Relaxed structures: Amm2 BaTiO3(100) on I-42m Cu2HgSiTe4(001)

5 cells of BaTiO3(100) on 2 of Cu2HgSiTe4(001), with [01-3] along [110]; the film is strained by −3.4% and −3.7% in the plane and +6.1% along its normal. The learned potential PET-MAD placed the film on the substrate, for up to three pairs of terminations. DFT then relaxed up to 6 Å on each side of the interface, with the rest of the substrate held and the rest of the film rigid, and the same atoms of each slab alone.

The interface (25 Ba, 16 Cu, 8 Hg, 75 O, 8 Si, 32 Te and 25 Ti atoms), relaxed in r2SCAN+rVV10:
189
Lattice="6.1213 6.1213 0 -6.1213 6.1213 0 0 0 56" pbc="T T F"
Te -1.153 1.529 6.737
Te 1.196 4.625 6.737
Cu -3.062 6.167 6.709
Cu 3.059 6.167 6.709
Te -1.153 7.65 6.737
Te 1.196 10.746 6.737
Hg -3.069 9.167 8.234
Hg 3.053 9.167 8.234
Si -0.002 6.12 8.4
Si 6.12 6.12 8.4
Te -1.434 4.707 9.953
Te 4.687 4.707 9.953
Te -4.695 7.532 9.961
Te 1.426 7.532 9.961
Cu 0 3.061 11.306
Cu -3.061 6.121 11.306
Cu 3.061 6.121 11.306
Cu 0 9.182 11.306
Te -1.658 1.659 12.656
Te -4.463 4.463 12.656
Te 1.658 4.463 12.656
Te -1.659 7.78 12.656
Hg 0 0 14.254
Si -3.061 3.061 14.254
Si 3.061 3.061 14.254
Hg 0 6.121 14.254
Te 1.659 1.659 15.852
Te -1.659 4.463 15.852
Te 4.463 4.463 15.852
Te 1.658 7.78 15.852
Cu 0 3.061 17.202
Cu -3.061 6.121 17.202
Cu 3.061 6.121 17.202
Cu 0 9.182 17.202
Te -1.402 1.402 18.553
Te -4.719 4.719 18.553
Te 1.402 4.719 18.553
Te -1.402 7.523 18.553
Si 0 0 20.151
Hg -3.061 3.061 20.151
Hg 3.061 3.061 20.151
Si 0 6.121 20.151
Te 1.402 1.402 21.748
Te -1.402 4.719 21.748
Te 4.719 4.719 21.748
Te 1.402 7.523 21.748
Cu 0 3.061 23.099
Cu -3.061 6.121 23.099
Cu 3.061 6.121 23.099
Cu 0 9.182 23.099
Te -4.502 4.509 24.444
Te 1.63 4.479 24.442
Te -1.586 7.725 24.413
Te 4.44 7.784 24.428
Si -3.033 9.15 25.944
Si 3.019 9.199 26.038
Hg 5.997 6.132 26.133
Hg -0.069 6.039 26.228
Te -4.082 7.422 27.449
Te 4.251 4.51 27.628
Te 1.599 7.843 27.616
Te -1.651 4.278 27.663
Cu -0.255 9.246 28.945
Cu 1.41 2.607 29.458
O -0.234 1.709 30.434
O -2.937 9.019 30.449
O 0.874 4.125 30.51
O -0.409 7.9 30.462
O 0.813 10.254 30.463
O -2.788 2.901 30.668
O -1.53 5.375 30.682
O 4.542 5.392 30.671
O -3.992 6.542 30.651
O 2.054 6.578 30.679
Ti -0.995 3.558 30.76
Ti 2.785 4.829 30.781
Ti -5.803 5.972 30.772
Ti -2.16 7.17 30.764
Ti 1.58 8.402 30.764
O -0.918 3.501 32.592
O 2.726 4.726 32.609
O -5.832 5.979 32.597
O -2.142 7.252 32.587
O 1.472 8.448 32.601
Ba 1.515 2.309 32.749
Ba -3.383 4.76 32.73
Ba 0.288 5.975 32.718
Ba 3.969 7.206 32.738
Ba -0.929 9.655 32.713
O -2.774 2.919 34.747
O -1.554 5.365 34.736
O 4.574 5.365 34.747
O -3.996 6.592 34.745
O 2.129 6.592 34.74
O 0.895 10.263 34.749
O -0.324 1.693 34.752
O 0.898 4.146 34.751
O -0.323 7.809 34.754
O -2.772 9.039 34.754
Ti -0.933 3.535 34.91
Ti 2.742 4.76 34.907
Ti -5.828 5.981 34.912
Ti -2.152 7.211 34.912
Ti 1.514 8.432 34.906
O -0.938 3.527 36.752
O 2.735 4.752 36.752
O -5.835 5.976 36.752
O -2.162 7.2 36.752
O 1.511 8.425 36.752
Ba 1.522 2.316 36.947
Ba -3.376 4.764 36.947
Ba 0.297 5.989 36.947
Ba 3.97 7.213 36.947
Ba -0.927 9.662 36.947
O -0.348 1.67 38.936
O -2.797 2.905 38.934
O 0.876 4.129 38.934
O -1.573 5.343 38.936
O 4.549 5.353 38.934
O -4.021 6.577 38.934
O 2.1 6.567 38.936
O -0.348 7.802 38.934
O -2.797 9.015 38.936
O 0.876 10.239 38.936
Ti -0.903 3.562 39.137
Ti 2.769 4.787 39.137
Ti -5.801 6.011 39.137
Ti -2.128 7.235 39.137
Ti 1.545 8.459 39.137
O -0.938 3.527 40.966
O 2.735 4.752 40.966
O -5.835 5.976 40.966
O -2.162 7.2 40.966
O 1.511 8.425 40.966
Ba 1.522 2.316 41.16
Ba -3.376 4.764 41.16
Ba 0.297 5.989 41.16
Ba 3.97 7.213 41.16
Ba -0.927 9.662 41.16
O -2.797 2.905 43.148
O 0.876 4.129 43.148
O 4.549 5.353 43.148
O -4.021 6.577 43.148
O -0.348 7.802 43.148
O -0.348 1.67 43.15
O -1.573 5.343 43.15
O 2.1 6.567 43.15
O -2.797 9.015 43.15
O 0.876 10.239 43.15
Ti -0.903 3.562 43.35
Ti 2.769 4.787 43.35
Ti -5.801 6.011 43.35
Ti -2.128 7.235 43.35
Ti 1.545 8.459 43.35
O -0.93 3.535 45.226
O 2.743 4.759 45.226
O -5.827 5.983 45.226
O -2.154 7.208 45.226
O 1.519 8.432 45.226
Ba 1.526 2.317 45.269
Ba -3.372 4.765 45.269
Ba 0.301 5.989 45.269
Ba 3.974 7.213 45.269
Ba -0.923 9.662 45.269
O -0.318 1.7 47.343
O -2.765 2.926 47.342
O 0.907 4.15 47.342
O -1.542 5.373 47.343
O 4.58 5.374 47.342
O -3.99 6.599 47.342
O 2.131 6.597 47.343
O -0.317 7.823 47.342
O -2.766 9.046 47.343
O 0.906 10.27 47.343
Ti -0.928 3.532 47.412
Ti 2.745 4.756 47.412
Ti -5.825 5.98 47.412
Ti -2.152 7.205 47.412
Ti 1.52 8.429 47.412
Ba 1.523 2.311 49.315
O -0.929 3.535 49.303
Ba -3.374 4.759 49.315
O 2.744 4.76 49.303
O -5.826 5.984 49.303
Ba 0.299 5.984 49.315
O -2.153 7.208 49.303
Ba 3.972 7.208 49.315
O 1.52 8.432 49.303
Ba -0.925 9.656 49.315

The strained slab of Amm2 BaTiO3(100) alone (25 Ba, 75 O and 25 Ti atoms), relaxed in r2SCAN+rVV10:
125
Lattice="6.1213 6.1213 0 -6.1213 6.1213 0 0 0 32" pbc="T T F"
O -0.323 1.677 6.614
O -2.771 2.901 6.615
O 0.902 4.125 6.615
O -1.547 5.35 6.614
O 4.575 5.349 6.615
O -3.995 6.574 6.615
O 2.126 6.574 6.614
O -0.322 7.798 6.615
O -2.771 9.022 6.614
O 0.902 10.246 6.614
Ti -0.929 3.528 6.797
Ti 2.744 4.753 6.797
Ti -5.826 5.977 6.798
Ti -2.153 7.201 6.797
Ti 1.52 8.425 6.797
O -0.932 3.521 8.635
O 2.741 4.745 8.635
O -5.829 5.97 8.635
O -2.156 7.194 8.635
O 1.517 8.418 8.635
Ba 1.518 2.299 8.734
Ba -3.379 4.747 8.734
Ba 0.294 5.971 8.733
Ba 3.967 7.196 8.734
Ba -0.93 9.644 8.733
O -0.322 1.683 10.771
O -2.769 2.908 10.771
O 0.904 4.132 10.771
O -1.546 5.356 10.771
O 4.577 5.356 10.771
O -3.993 6.58 10.771
O 2.127 6.58 10.771
O -0.321 7.804 10.771
O -2.77 9.029 10.771
O 0.903 10.253 10.771
Ti -0.927 3.529 10.908
Ti 2.745 4.753 10.908
Ti -5.824 5.978 10.908
Ti -2.152 7.202 10.908
Ti 1.521 8.426 10.908
O -0.934 3.52 12.763
O 2.739 4.744 12.763
O -5.831 5.968 12.763
O -2.158 7.193 12.763
O 1.514 8.417 12.763
Ba 1.525 2.308 12.957
Ba -3.372 4.757 12.957
Ba 0.301 5.981 12.957
Ba 3.974 7.205 12.957
Ba -0.923 9.654 12.957
O -0.345 1.662 14.947
O -2.793 2.897 14.945
O 0.88 4.121 14.945
O -1.569 5.335 14.947
O 4.553 5.345 14.945
O -4.017 6.57 14.945
O 2.104 6.559 14.947
O -0.344 7.794 14.945
O -2.793 9.007 14.947
O 0.88 10.232 14.947
Ti -0.9 3.554 15.148
Ti 2.773 4.779 15.148
Ti -5.797 6.003 15.148
Ti -2.124 7.227 15.148
Ti 1.549 8.452 15.148
O -0.934 3.52 16.976
O 2.739 4.744 16.976
O -5.831 5.968 16.976
O -2.158 7.193 16.976
O 1.514 8.417 16.976
Ba 1.525 2.308 17.171
Ba -3.372 4.757 17.171
Ba 0.301 5.981 17.171
Ba 3.974 7.205 17.171
Ba -0.923 9.654 17.171
O -0.345 1.662 19.16
O -2.793 2.897 19.159
O 0.88 4.121 19.159
O -1.569 5.335 19.16
O 4.553 5.345 19.159
O -4.017 6.57 19.159
O 2.104 6.559 19.16
O -0.344 7.794 19.159
O -2.793 9.007 19.16
O 0.88 10.232 19.16
Ti -0.9 3.554 19.361
Ti 2.773 4.779 19.361
Ti -5.797 6.003 19.361
Ti -2.124 7.227 19.361
Ti 1.549 8.452 19.361
O -0.926 3.527 21.236
O 2.747 4.751 21.236
O -5.823 5.976 21.236
O -2.15 7.2 21.236
O 1.522 8.424 21.236
Ba 1.529 2.309 21.279
Ba -3.368 4.757 21.279
Ba 0.305 5.981 21.279
Ba 3.978 7.206 21.279
Ba -0.919 9.654 21.279
O -0.314 1.692 23.353
O -2.761 2.918 23.352
Ti -0.924 3.524 23.422
O 0.911 4.142 23.352
Ti 2.748 4.748 23.422
O -1.538 5.365 23.353
O 4.584 5.366 23.352
Ti -5.821 5.972 23.422
O -3.986 6.591 23.352
O 2.135 6.589 23.353
Ti -2.149 7.197 23.422
O -0.313 7.815 23.352
Ti 1.524 8.421 23.422
O -2.763 9.038 23.353
O 0.91 10.262 23.353
Ba 1.527 2.303 25.325
O -0.925 3.528 25.313
Ba -3.37 4.752 25.325
O 2.748 4.752 25.313
O -5.822 5.976 25.313
Ba 0.303 5.976 25.325
O -2.15 7.2 25.313
Ba 3.975 7.2 25.325
O 1.523 8.425 25.313
Ba -0.922 9.649 25.325

The interface (25 Ba, 16 Cu, 8 Hg, 75 O, 8 Si, 32 Te and 25 Ti atoms), relaxed in r2SCAN+rVV10:
189
Lattice="6.1213 6.1213 0 -6.1213 6.1213 0 0 0 56" pbc="T T F"
Cu -3.062 6.167 6.539
Cu 3.059 6.167 6.539
Te -1.153 1.529 6.567
Te 1.196 4.625 6.567
Te -1.153 7.65 6.567
Te 1.196 10.746 6.567
Hg -3.069 9.167 8.064
Hg 3.053 9.167 8.064
Si -0.002 6.12 8.23
Si 6.12 6.12 8.23
Te -1.434 4.707 9.783
Te 4.687 4.707 9.783
Te -4.695 7.532 9.791
Te 1.426 7.532 9.791
Cu 0 3.061 11.136
Cu -3.061 6.121 11.136
Cu 3.061 6.121 11.136
Cu 0 9.182 11.136
Te -1.658 1.659 12.486
Te -4.463 4.463 12.486
Te 1.658 4.463 12.486
Te -1.659 7.78 12.486
Hg 0 0 14.084
Si -3.061 3.061 14.084
Si 3.061 3.061 14.084
Hg 0 6.121 14.084
Te 1.659 1.659 15.682
Te -1.659 4.463 15.682
Te 4.463 4.463 15.682
Te 1.658 7.78 15.682
Cu 0 3.061 17.032
Cu -3.061 6.121 17.032
Cu 3.061 6.121 17.032
Cu 0 9.182 17.032
Te -1.402 1.402 18.383
Te -4.719 4.719 18.383
Te 1.402 4.719 18.383
Te -1.402 7.523 18.383
Si 0 0 19.981
Hg -3.061 3.061 19.981
Hg 3.061 3.061 19.981
Si 0 6.121 19.981
Te 1.402 1.402 21.578
Te -1.402 4.719 21.578
Te 4.719 4.719 21.578
Te 1.402 7.523 21.578
Cu 0 3.061 22.929
Cu -3.061 6.121 22.929
Cu 3.061 6.121 22.929
Cu 0 9.182 22.929
Te -4.479 4.481 24.254
Te 1.623 4.5 24.269
Te -1.624 7.739 24.27
Te 4.477 7.761 24.254
Si 3.059 3.058 25.796
Si 3.053 9.175 25.824
Hg 0.003 0.004 25.929
Hg -0.015 6.105 26.024
Te 4.409 4.448 27.411
Te -4.412 7.797 27.422
Te -1.753 4.415 27.503
Te 1.73 7.804 27.491
Cu -0.5 2.433 28.5
Cu 0.466 9.758 28.51
O -0.675 1.774 30.174
O 0.617 10.391 30.195
Ba 0.615 4.272 30.918
Ba 4.25 5.485 30.866
Ba -4.308 6.68 30.864
Ba -0.671 7.892 30.915
Ba 3.035 9.141 30.872
O -1.849 5.48 30.958
O 1.793 6.684 30.957
O -3.088 9.143 30.969
O -0.028 12.204 32.742
O 1.159 2.382 32.825
O -1.23 3.572 32.825
O -3.749 4.845 32.822
O 3.694 7.317 32.822
O 1.175 8.591 32.824
O -1.215 9.779 32.825
O 2.418 4.866 32.908
Ti -1.867 5.467 32.894
O -0.028 6.082 32.91
Ti 1.808 6.699 32.895
O -2.475 7.296 32.908
Ti -3.09 9.143 32.881
Ti -0.634 1.788 33.136
Ti 0.576 10.376 33.132
O -0.63 1.771 34.933
O -1.879 5.43 34.895
O 1.825 6.732 34.894
O -3.087 9.141 34.904
O 0.576 10.39 34.93
Ba 0.6 4.292 35.005
Ba 4.181 5.441 35.023
Ba -4.244 6.725 35.022
Ba -0.664 7.876 35.005
Ba 3.029 9.145 35.023
O 1.217 2.388 37.016
O -1.242 3.612 37.014
O -3.68 4.837 37.016
O 2.43 4.837 37.014
O -0.007 6.061 37.016
O -2.467 7.285 37.014
O 3.665 7.285 37.016
O 1.206 8.509 37.014
O -1.232 9.734 37.016
O -0.018 12.182 37.014
Ti -0.676 1.833 37.216
Ti 2.997 3.057 37.216
Ti -1.9 5.506 37.216
Ti 1.773 6.73 37.216
Ti 0.548 10.403 37.216
O -0.641 1.798 39.045
O -1.865 5.471 39.045
O 1.807 6.696 39.045
O -3.09 9.144 39.045
O 0.583 10.368 39.045
Ba 0.57 4.258 39.239
Ba 4.243 5.482 39.239
Ba -4.327 6.707 39.239
Ba -0.654 7.931 39.239
Ba 3.019 9.155 39.239
O 1.217 2.388 41.229
O -1.242 3.612 41.227
O -3.68 4.837 41.229
O 2.43 4.837 41.227
O -0.007 6.061 41.229
O -2.467 7.285 41.227
O 3.665 7.285 41.229
O 1.206 8.509 41.227
O -1.232 9.734 41.229
O -0.018 12.182 41.227
Ti -0.676 1.833 41.429
Ti 2.997 3.057 41.429
Ti -1.9 5.506 41.429
Ti 1.773 6.73 41.429
Ti 0.548 10.403 41.429
O -0.641 1.798 43.258
O -1.865 5.471 43.258
O 1.807 6.696 43.258
O -3.09 9.144 43.258
O 0.583 10.368 43.258
Ba 0.57 4.258 43.453
Ba 4.243 5.482 43.453
Ba -4.327 6.707 43.453
Ba -0.654 7.931 43.453
Ba 3.019 9.155 43.453
O 1.187 2.415 45.408
O -1.263 3.64 45.409
O -3.71 4.864 45.408
O 2.41 4.865 45.409
O -0.037 6.088 45.408
O 6.082 6.089 45.409
O -2.487 7.313 45.409
O 3.635 7.312 45.408
O 1.185 8.537 45.409
O -1.262 9.761 45.408
Ti -0.644 1.806 45.494
Ti 3.028 3.03 45.494
Ti -1.869 5.479 45.494
Ti 1.804 6.703 45.494
Ti 0.58 10.376 45.494
O -0.643 1.802 47.455
Ba 0.572 4.258 47.522
O -1.867 5.475 47.455
Ba 4.245 5.482 47.522
Ba -4.325 6.707 47.522
O 1.806 6.699 47.455
Ba -0.652 7.931 47.522
O -3.091 9.148 47.455
Ba 3.021 9.155 47.522
O 0.582 10.372 47.455
Ti -0.707 1.841 49.398
Ti 2.966 3.065 49.398
Ti -1.931 5.513 49.398
Ti 1.742 6.738 49.398
Ti 0.517 10.411 49.398
O 1.247 2.39 49.508
O -1.207 3.603 49.514
O -3.65 4.839 49.508
O 2.466 4.827 49.514
O 0.023 6.063 49.508
O -2.431 7.276 49.514
O 3.695 7.287 49.508
O 1.242 8.5 49.514
O -1.202 9.736 49.508
O 0.018 12.173 49.514

The strained slab of Amm2 BaTiO3(100) alone (25 Ba, 75 O and 25 Ti atoms), relaxed in r2SCAN+rVV10:
125
Lattice="6.1213 6.1213 0 -6.1213 6.1213 0 0 0 32" pbc="T T F"
O -0.647 1.795 6.707
Ba 0.576 4.244 6.718
O -1.872 5.468 6.707
Ba 4.249 5.468 6.718
Ba -4.321 6.693 6.718
O 1.801 6.692 6.707
Ba -0.648 7.917 6.718
O -3.096 9.141 6.707
Ba 3.025 9.141 6.718
O 0.577 10.365 6.707
Ti -0.65 1.796 8.709
O 1.189 2.407 8.669
O -1.259 3.631 8.669
O -3.708 4.855 8.669
O 2.413 4.856 8.669
Ti -1.874 5.469 8.709
O -0.035 6.08 8.669
Ti 1.799 6.693 8.709
O -2.484 7.304 8.669
O 3.638 7.304 8.669
O 1.189 8.528 8.669
Ti -3.098 9.142 8.709
O -1.259 9.752 8.669
Ti 0.574 10.366 8.709
O -0.035 12.201 8.669
O -0.646 1.795 10.689
O -1.87 5.468 10.689
O 1.802 6.692 10.689
O -3.095 9.14 10.689
O 0.578 10.364 10.689
Ba 0.573 4.246 10.786
Ba 4.246 5.471 10.786
Ba -4.324 6.695 10.786
Ba -0.651 7.919 10.786
Ba 3.022 9.143 10.786
O 1.209 2.387 12.776
O -1.25 3.612 12.774
O -3.688 4.836 12.776
O 2.423 4.836 12.774
O -0.015 6.06 12.776
O -2.474 7.284 12.774
O 3.658 7.284 12.776
O 1.198 8.509 12.774
O -1.24 9.733 12.776
O -0.026 12.181 12.774
Ti -0.684 1.832 12.977
Ti 2.989 3.056 12.977
Ti -1.908 5.505 12.977
Ti 1.765 6.729 12.977
Ti 0.541 10.402 12.977
O -0.649 1.798 14.806
O -1.873 5.471 14.806
O 1.8 6.695 14.806
O -3.097 9.143 14.806
O 0.576 10.367 14.806
Ba 0.563 4.257 15
Ba 4.236 5.482 15
Ba -4.334 6.706 15
Ba -0.661 7.93 15
Ba 3.011 9.154 15
O 1.209 2.387 16.99
O -1.25 3.612 16.988
O -3.688 4.836 16.99
O 2.423 4.836 16.988
O -0.015 6.06 16.99
O -2.474 7.284 16.988
O 3.658 7.284 16.99
O 1.198 8.509 16.988
O -1.24 9.733 16.99
O -0.026 12.181 16.988
Ti -0.684 1.832 17.19
Ti 2.989 3.056 17.19
Ti -1.908 5.505 17.19
Ti 1.765 6.729 17.19
Ti 0.541 10.402 17.19
O -0.649 1.798 19.019
O -1.873 5.471 19.019
O 1.8 6.695 19.019
O -3.097 9.143 19.019
O 0.576 10.367 19.019
Ba 0.563 4.257 19.214
Ba 4.236 5.482 19.214
Ba -4.334 6.706 19.214
Ba -0.661 7.93 19.214
Ba 3.011 9.154 19.214
O 1.179 2.415 21.169
O -1.271 3.639 21.169
O -3.718 4.863 21.169
O 2.402 4.864 21.169
O -0.045 6.087 21.169
O 6.075 6.088 21.169
O -2.495 7.312 21.169
O 3.628 7.312 21.169
O 1.178 8.536 21.169
O -1.269 9.76 21.169
Ti -0.652 1.805 21.255
Ti 3.021 3.029 21.255
Ti -1.876 5.478 21.255
Ti 1.796 6.702 21.255
Ti 0.572 10.375 21.255
O -0.65 1.801 23.216
O 3.022 3.026 23.216
O -1.875 5.474 23.216
O 1.798 6.698 23.216
O 0.574 10.371 23.216
Ba 0.564 4.257 23.283
Ba 4.237 5.482 23.283
Ba -4.333 6.706 23.283
Ba -0.66 7.93 23.283
Ba 3.013 9.155 23.283
Ti -0.715 1.84 25.159
Ti 2.958 3.064 25.159
Ti -1.939 5.513 25.159
Ti 1.734 6.737 25.159
Ti 0.51 10.41 25.159
O 1.239 2.389 25.269
O -1.214 3.602 25.275
O -3.658 4.838 25.269
O 2.458 4.826 25.275
O 0.015 6.062 25.269
O -2.439 7.275 25.275
O 3.688 7.286 25.269
O 1.234 8.499 25.275
O -1.209 9.735 25.269
O 0.01 12.172 25.275
